Relaxed structures: Fm-3m Cu(111) on I-42d AgGaS2(110)

15 cells of Cu(111) on 2 of AgGaS2(110), with [2-31] along [1-11]; the film is strained by +4.4% and −3.2% in the plane and −0.1% along its normal. The learned potential PET-MAD placed the film on the substrate, for up to three pairs of terminations. DFT then relaxed up to 6 Å on each side of the interface, with the rest of the substrate held and the rest of the film rigid, and the same atoms of each slab alone.

The interface (Ag22Cu90Ga22S44), relaxed in r2SCAN+rVV10:
178
Lattice="6.56 0 0 -3.0938 12.75 0 0 0 46.08" pbc="T T F"
S 2.85 5.71 6.527
S 1.303 12.085 6.527
S 0.042 2.32 7.181
S -1.504 8.695 7.181
Ag 2.267 3.533 7.5
Ag 0.72 9.908 7.5
Ga 6.098 0.163 7.555
Ga 4.551 6.538 7.555
Ag 1.957 6.259 8.833
Ag 0.41 12.634 8.833
S -0.564 5.521 8.945
S -2.111 11.896 8.945
Ga 5.769 3.246 9.071
Ga 4.222 9.621 9.071
S 3.637 2.438 9.291
S 2.09 8.813 9.291
S 0.32 2.533 10.955
S -1.227 8.908 10.955
Ag 6.537 0.018 11.132
Ga 2.497 3.181 11.115
Ag 4.991 6.393 11.132
Ga 0.95 9.556 11.115
S 2.626 5.462 11.228
S 1.079 11.837 11.228
S 3.425 2.27 12.983
S 1.878 8.645 12.983
Ga 3.28 0 13.137
Ag -0.773 3.188 13.137
Ga 1.733 6.375 13.137
Ag -2.32 9.562 13.137
S -0.439 5.699 13.29
S -1.986 12.074 13.29
S 2.841 5.699 15.011
S 1.294 12.074 15.011
Ga 0 0 15.164
Ag 2.507 3.188 15.164
Ga -1.547 6.375 15.164
Ag 0.96 9.562 15.164
S 0.145 2.27 15.318
S -1.402 8.645 15.318
S -0.629 5.457 17.038
S -2.175 11.832 17.038
Ag 3.28 0 17.192
Ga -0.773 3.188 17.192
Ag 1.733 6.375 17.192
Ga -2.32 9.562 17.192
S 3.615 2.511 17.345
S 2.068 8.886 17.345
S 0.335 2.511 19.066
S -1.212 8.886 19.066
Ag 0 0 19.219
Ga 2.507 3.188 19.219
Ag -1.547 6.375 19.219
Ga 0.96 9.562 19.219
S 2.651 5.457 19.373
S 1.105 11.832 19.373
S 3.425 2.27 21.093
S 1.878 8.645 21.093
Ga 3.28 0 21.247
Ag -0.773 3.188 21.247
Ga 1.733 6.375 21.247
Ag -2.32 9.562 21.247
S -0.439 5.699 21.4
S -1.986 12.074 21.4
S 2.843 5.683 23.101
S 1.29 12.063 23.117
Ag 2.406 3.186 23.207
Ag 0.915 9.57 23.24
Ga 5.007 6.38 23.269
Ga 3.467 12.726 23.285
S 0.084 2.249 23.422
S -1.419 8.641 23.451
S -0.655 5.455 25.151
Ag 1.75 6.388 25.243
S -2.166 11.813 25.164
Ag 3.285 0.09 25.252
Ga 5.696 3.173 25.284
S 3.517 2.59 25.401
S 2.055 8.889 25.399
Ga 4.235 9.524 25.361
S 0.301 2.42 27.087
Ag 3.109 12.725 27.14
Ag 4.794 6.175 27.254
S -1.23 8.902 27.289
Ga 1.22 9.417 27.442
Ga 2.59 3.047 27.451
S 0.812 11.803 27.486
S 2.143 5.478 27.568
Cu 0.943 6.606 29.339
Cu -2.031 10.006 29.322
Cu 4.615 0.655 29.378
Cu -0.213 2.393 29.356
Cu 2.677 8.368 29.389
Cu 2.168 10.894 29.37
Cu 2.236 1.557 29.492
Cu 3.976 3.204 29.466
Cu 1.568 4.098 29.533
Cu -0.835 4.923 29.469
Cu 3.385 5.808 29.458
Cu -1.433 7.521 29.453
Cu -0.305 11.753 29.466
Cu 0.391 9.142 29.643
Cu -2.618 12.577 29.576
Cu 4.888 2.081 31.439
Cu -0.519 6.377 31.439
Cu 3.02 9.772 31.425
Cu 3.101 0.408 31.498
Cu 0.714 1.3 31.486
Cu 2.486 2.982 31.535
Cu 0.083 3.796 31.475
Cu 4.258 4.662 31.484
Cu 1.87 5.525 31.501
Cu 3.637 7.236 31.459
Cu 1.277 8 31.536
Cu -1.15 8.928 31.501
Cu 0.642 10.635 31.528
Cu -1.739 11.415 31.475
Cu 2.393 12.316 31.484
Cu 1.603 0.13 33.523
Cu 5.783 0.987 33.522
Cu 3.391 1.833 33.531
Cu 5.161 3.526 33.517
Cu 2.771 4.395 33.55
Cu 0.362 5.24 33.512
Cu 4.549 6.091 33.509
Cu -0.251 7.783 33.537
Cu 3.918 8.644 33.515
Cu 1.537 9.476 33.529
Cu -0.863 10.337 33.549
Cu 3.306 11.182 33.515
Cu 0.989 2.689 33.55
Cu 2.163 6.925 33.558
Cu 0.915 12.042 33.552
Cu 4.29 0.714 35.577
Cu 1.897 1.564 35.577
Cu -0.496 2.414 35.577
Cu 3.671 3.264 35.577
Cu 1.278 4.114 35.577
Cu -1.115 4.964 35.577
Cu 3.052 5.814 35.577
Cu 0.659 6.664 35.577
Cu -1.734 7.514 35.577
Cu 2.433 8.364 35.577
Cu 0.04 9.214 35.577
Cu -2.353 10.064 35.577
Cu 1.815 10.914 35.577
Cu -0.578 11.764 35.577
Cu -2.971 12.614 35.577
Cu 2.811 0.446 37.602
Cu 0.418 1.296 37.602
Cu 4.585 2.146 37.602
Cu 2.192 2.996 37.602
Cu -0.201 3.846 37.602
Cu 3.966 4.696 37.602
Cu 1.574 5.546 37.602
Cu -0.819 6.396 37.602
Cu 3.348 7.246 37.602
Cu 0.955 8.096 37.602
Cu -1.438 8.946 37.602
Cu 2.729 9.796 37.602
Cu 0.336 10.646 37.602
Cu -2.057 11.496 37.602
Cu 2.11 12.346 37.602
Cu 1.335 0.18 39.619
Cu 5.502 1.03 39.619
Cu 3.109 1.88 39.619
Cu 0.716 2.73 39.619
Cu 4.883 3.58 39.619
Cu 2.49 4.43 39.619
Cu 0.098 5.28 39.619
Cu 4.265 6.13 39.619
Cu 1.872 6.98 39.619
Cu -0.521 7.83 39.619
Cu 3.646 8.68 39.619
Cu 1.253 9.53 39.619
Cu -1.14 10.38 39.619
Cu 3.027 11.23 39.619
Cu 0.634 12.08 39.619

The strained slab of Fm-3m Cu(111) alone (Cu90), relaxed in r2SCAN+rVV10:
90
Lattice="6.56 0 0 -3.0938 12.75 0 0 0 24" pbc="T T F"
Cu 4.6 0.678 6.914
Cu 2.207 1.528 6.914
Cu -0.186 2.378 6.914
Cu 3.981 3.228 6.914
Cu 1.588 4.078 6.914
Cu -0.805 4.928 6.913
Cu 3.362 5.779 6.914
Cu 0.969 6.628 6.914
Cu -1.424 7.478 6.913
Cu 2.743 8.328 6.915
Cu 0.351 9.178 6.914
Cu -2.043 10.029 6.914
Cu 2.124 10.879 6.914
Cu -0.269 11.729 6.914
Cu -2.662 12.579 6.914
Cu 3.115 0.408 8.934
Cu 0.722 1.258 8.934
Cu 4.889 2.108 8.934
Cu 2.496 2.958 8.934
Cu 0.103 3.808 8.934
Cu 4.271 4.657 8.934
Cu 1.878 5.507 8.934
Cu -0.515 6.357 8.933
Cu 3.652 7.208 8.934
Cu 1.259 8.057 8.935
Cu -1.134 8.907 8.934
Cu 3.033 9.758 8.934
Cu 0.64 10.607 8.934
Cu -1.753 11.458 8.934
Cu 2.415 12.307 8.935
Cu 1.626 0.131 10.971
Cu 5.793 0.982 10.971
Cu 3.4 1.831 10.971
Cu 1.008 2.681 10.972
Cu 5.175 3.531 10.972
Cu 2.782 4.381 10.972
Cu 0.389 5.231 10.971
Cu 4.556 6.081 10.971
Cu 2.163 6.931 10.972
Cu -0.23 7.781 10.971
Cu 3.937 8.631 10.972
Cu 1.544 9.482 10.972
Cu -0.849 10.331 10.971
Cu 3.319 11.181 10.972
Cu 0.925 12.031 10.971
Cu 4.312 0.709 13.01
Cu 1.919 1.559 13.01
Cu -0.474 2.409 13.01
Cu 3.693 3.259 13.01
Cu 1.3 4.109 13.01
Cu -1.093 4.959 13.01
Cu 3.074 5.809 13.01
Cu 0.681 6.659 13.01
Cu -1.712 7.509 13.01
Cu 2.455 8.359 13.01
Cu 0.062 9.209 13.01
Cu -2.33 10.059 13.01
Cu 1.837 10.909 13.01
Cu -0.556 11.759 13.01
Cu -2.949 12.609 13.01
Cu 2.833 0.44 15.036
Cu 0.44 1.29 15.036
Cu 4.607 2.14 15.036
Cu 2.215 2.99 15.036
Cu -0.178 3.84 15.036
Cu 3.989 4.69 15.036
Cu 1.596 5.54 15.036
Cu -0.797 6.39 15.036
Cu 3.37 7.24 15.036
Cu 0.977 8.09 15.036
Cu -1.416 8.94 15.036
Cu 2.751 9.79 15.036
Cu 0.358 10.64 15.036
Cu -2.035 11.49 15.036
Cu 2.132 12.34 15.036
Cu 1.357 0.175 17.053
Cu 5.524 1.025 17.053
Cu 3.131 1.875 17.053
Cu 0.738 2.725 17.053
Cu 4.905 3.575 17.053
Cu 2.513 4.425 17.053
Cu 0.12 5.275 17.053
Cu 4.287 6.125 17.053
Cu 1.894 6.975 17.053
Cu -0.499 7.825 17.053
Cu 3.668 8.675 17.053
Cu 1.275 9.525 17.053
Cu -1.118 10.375 17.053
Cu 3.049 11.225 17.053
Cu 0.656 12.075 17.053
